Relaxed structures: I-4 ZnAl2Te4(100) on P42/mnm GeO2(110)

1 cell of ZnAl2Te4(100) on 4 of GeO2(110), with [010] along [1-10]; the film is strained by +3.6% and −2.8% in the plane and +0.1% along its normal. The learned potential PET-MAD placed the film on the substrate, for up to three pairs of terminations. DFT then relaxed up to 6 Å on each side of the interface, with the rest of the substrate held and the rest of the film rigid, and the same atoms of each slab alone.

The interface (12 Al, 48 Ge, 96 O, 24 Te and 6 Zn atoms), relaxed in r2SCAN+rVV10:
186
Lattice="0 6.2219 0 -11.5011 0 0 0 0 51.2" pbc="T T F"
O -8.629 0.003 6.713
O -5.753 0.003 6.713
O -2.878 0.003 6.713
O -0.003 0.003 6.713
O -10.064 1.957 7.811
O -7.189 1.957 7.811
O -4.314 1.957 7.811
O -1.438 1.957 7.811
O -10.065 4.259 7.802
O -7.19 4.259 7.802
O -4.315 4.259 7.802
O -1.44 4.259 7.802
Ge -10.066 6.22 7.788
Ge -7.191 6.22 7.788
Ge -4.315 6.22 7.788
Ge -1.44 6.22 7.788
Ge -8.627 3.109 8.098
Ge -5.752 3.109 8.098
Ge -2.877 3.109 8.098
Ge -0.002 3.109 8.098
O -8.625 6.217 9.153
O -5.75 6.217 9.153
O -2.875 6.217 9.153
O 0 6.217 9.153
O -8.626 3.111 9.895
O -5.751 3.111 9.895
O -2.876 3.111 9.895
O -0.001 3.111 9.895
Ge -8.626 6.221 11.026
Ge -5.751 6.221 11.026
Ge -2.876 6.221 11.026
Ge 0 6.221 11.026
O -10.064 1.223 11.079
O -7.189 1.223 11.079
O -4.313 1.223 11.079
O -1.438 1.223 11.079
Ge -10.064 3.11 11.134
Ge -7.188 3.11 11.134
Ge -4.313 3.11 11.134
Ge -1.438 3.11 11.134
O -10.063 4.997 11.084
O -7.188 4.997 11.084
O -4.313 4.997 11.084
O -1.438 4.997 11.084
O -8.626 3.111 12.291
O -5.751 3.111 12.291
O -2.875 3.111 12.291
O 0 3.111 12.291
O -8.626 0 12.982
O -5.751 0 12.982
O -2.875 0 12.982
O 0 0 12.982
Ge -10.063 0 14.192
Ge -7.188 0 14.192
Ge -4.313 0 14.192
Ge -1.438 0 14.192
O -10.063 1.901 14.192
O -7.188 1.901 14.192
O -4.313 1.901 14.192
O -1.438 1.901 14.192
Ge -8.626 3.111 14.192
Ge -5.751 3.111 14.192
Ge -2.875 3.111 14.192
Ge 0 3.111 14.192
O -10.063 4.321 14.192
O -7.188 4.321 14.192
O -4.313 4.321 14.192
O -1.438 4.321 14.192
O -8.626 0 15.402
O -5.751 0 15.402
O -2.875 0 15.402
O 0 0 15.402
O -8.626 3.111 16.093
O -5.751 3.111 16.093
O -2.875 3.111 16.093
O 0 3.111 16.093
Ge -8.626 0 17.303
Ge -5.751 0 17.303
Ge -2.875 0 17.303
Ge 0 0 17.303
O -10.063 1.21 17.303
O -7.188 1.21 17.303
O -4.313 1.21 17.303
O -1.438 1.21 17.303
Ge -10.063 3.111 17.303
Ge -7.188 3.111 17.303
Ge -4.313 3.111 17.303
Ge -1.438 3.111 17.303
O -10.063 5.012 17.303
O -7.188 5.012 17.303
O -4.313 5.012 17.303
O -1.438 5.012 17.303
O -8.626 3.111 18.513
O -5.751 3.111 18.513
O -2.875 3.111 18.513
O 0 3.111 18.513
O -8.626 0 19.204
O -5.751 0 19.204
O -2.875 0 19.204
O 0 0 19.204
Ge -4.314 -0.001 20.349
Ge -1.434 0 20.351
O -10.062 1.895 20.441
O -7.201 1.893 20.427
O -4.303 1.887 20.398
O -1.438 1.89 20.414
Ge -5.743 3.107 20.422
O -10.062 4.323 20.441
O -7.2 4.324 20.432
O -4.305 4.333 20.404
O -1.437 4.331 20.417
Ge -10.042 6.22 20.409
Ge -7.212 6.22 20.409
Ge -8.631 3.108 20.45
Ge -2.874 3.11 20.459
Ge -0.008 3.108 20.462
O -2.869 0.001 21.589
O -0.015 0.006 21.59
O -5.73 6.22 21.583
O -8.632 0.005 21.671
O -5.721 3.088 22.267
O -2.866 3.104 22.338
O -0.03 3.085 22.347
O -8.643 3.097 22.398
Ge -2.873 0.002 23.385
Ge -5.738 6.212 23.372
Ge -0.011 6.21 23.379
Ge -7.135 3.091 23.529
O -10.112 1.172 23.647
O -7.139 1.173 23.615
Ge -4.263 3.109 23.649
O -10.114 5.019 23.604
O -7.15 5.025 23.583
Ge -8.633 6.205 23.649
O -4.305 1.159 23.663
O -1.443 1.152 23.686
Ge -10.123 3.099 23.656
Ge -1.434 3.106 23.74
O -4.294 5.061 23.654
O -1.443 5.057 23.677
O -5.749 3.147 24.657
O -11.488 3.106 24.821
O -8.589 3.069 24.841
O -2.879 3.109 24.791
Te -8.44 6.083 26.403
Al -8.187 3.467 26.568
Te -5.76 2.789 27.208
Zn -10.193 0.549 28.229
Te -9.103 2.681 29.073
Al -5.458 1.43 29.321
Te -0.543 5.423 29.366
Te -3.049 2.482 29.45
Te -6.31 5.34 29.577
Al -10.415 4.032 30.936
Al -1.727 0.916 31.005
Zn -4.546 4.107 30.984
Te -6.1 2.361 32.419
Te -8.796 5.604 32.401
Te -0.355 2.513 32.545
Te -3.041 5.509 32.569
Zn -10.318 0.888 33.991
Al -4.578 0.886 33.991
Al -7.445 3.995 33.982
Te -3.046 2.493 35.408
Te -0.35 5.472 35.426
Te -8.791 2.398 35.577
Te -6.106 5.624 35.552
Al -1.695 0.884 36.989
Al -10.328 3.997 36.999
Zn -4.567 3.999 36.999
Te -6.1 2.361 38.434
Te -8.796 5.604 38.415
Te -0.355 2.513 38.56
Te -3.041 5.509 38.584
Zn -10.289 0.885 39.986
Al -4.593 0.891 40.004
Al -7.433 4.007 39.987
Te -3 2.386 41.453
Te -0.38 5.593 41.466
Te -8.761 2.388 41.609
Te -6.109 5.626 41.581
Al -10.816 3.583 42.639
Zn -4.054 4.408 42.699
Al -1.766 0.844 43.272
Te -0.224 2.41 44.661
Te -3.201 5.583 44.746

The strained slab of I-4 ZnAl2Te4(100) alone (12 Al, 24 Te and 6 Zn atoms), relaxed in r2SCAN+rVV10:
42
Lattice="0 6.2219 0 -11.5011 0 0 0 0 32" pbc="T T F"
Te -9.027 4.986 6.739
Te -6.032 1.948 6.829
Al -7.582 3.515 8.207
Al -5.145 0.765 8.848
Zn -9.856 6.19 8.777
Te -3.076 1.963 9.868
Te -0.418 4.954 9.896
Te -8.811 1.981 10.038
Te -6.184 4.968 10.018
Al -1.744 0.349 11.486
Al -10.411 3.468 11.482
Zn -4.587 3.469 11.509
Te -6.16 1.834 12.924
Te -8.857 5.078 12.906
Te -0.415 1.987 13.05
Te -3.101 4.983 13.074
Zn -10.378 0.362 14.496
Al -4.638 0.36 14.496
Al -7.506 3.469 14.487
Te -3.106 1.967 15.913
Te -0.41 4.945 15.931
Te -8.851 1.872 16.081
Te -6.166 5.098 16.057
Al -1.755 0.357 17.494
Al -10.388 3.471 17.503
Zn -4.627 3.473 17.504
Te -6.16 1.834 18.939
Te -8.857 5.078 18.92
Te -0.415 1.987 19.064
Te -3.101 4.983 19.089
Zn -10.349 0.358 20.491
Al -4.653 0.364 20.509
Al -7.493 3.481 20.492
Te -3.061 1.86 21.958
Te -0.44 5.067 21.971
Te -8.821 1.862 22.114
Te -6.169 5.099 22.086
Al -10.876 3.057 23.143
Zn -4.115 3.882 23.204
Al -1.826 0.317 23.777
Te -0.284 1.884 25.166
Te -3.261 5.057 25.251
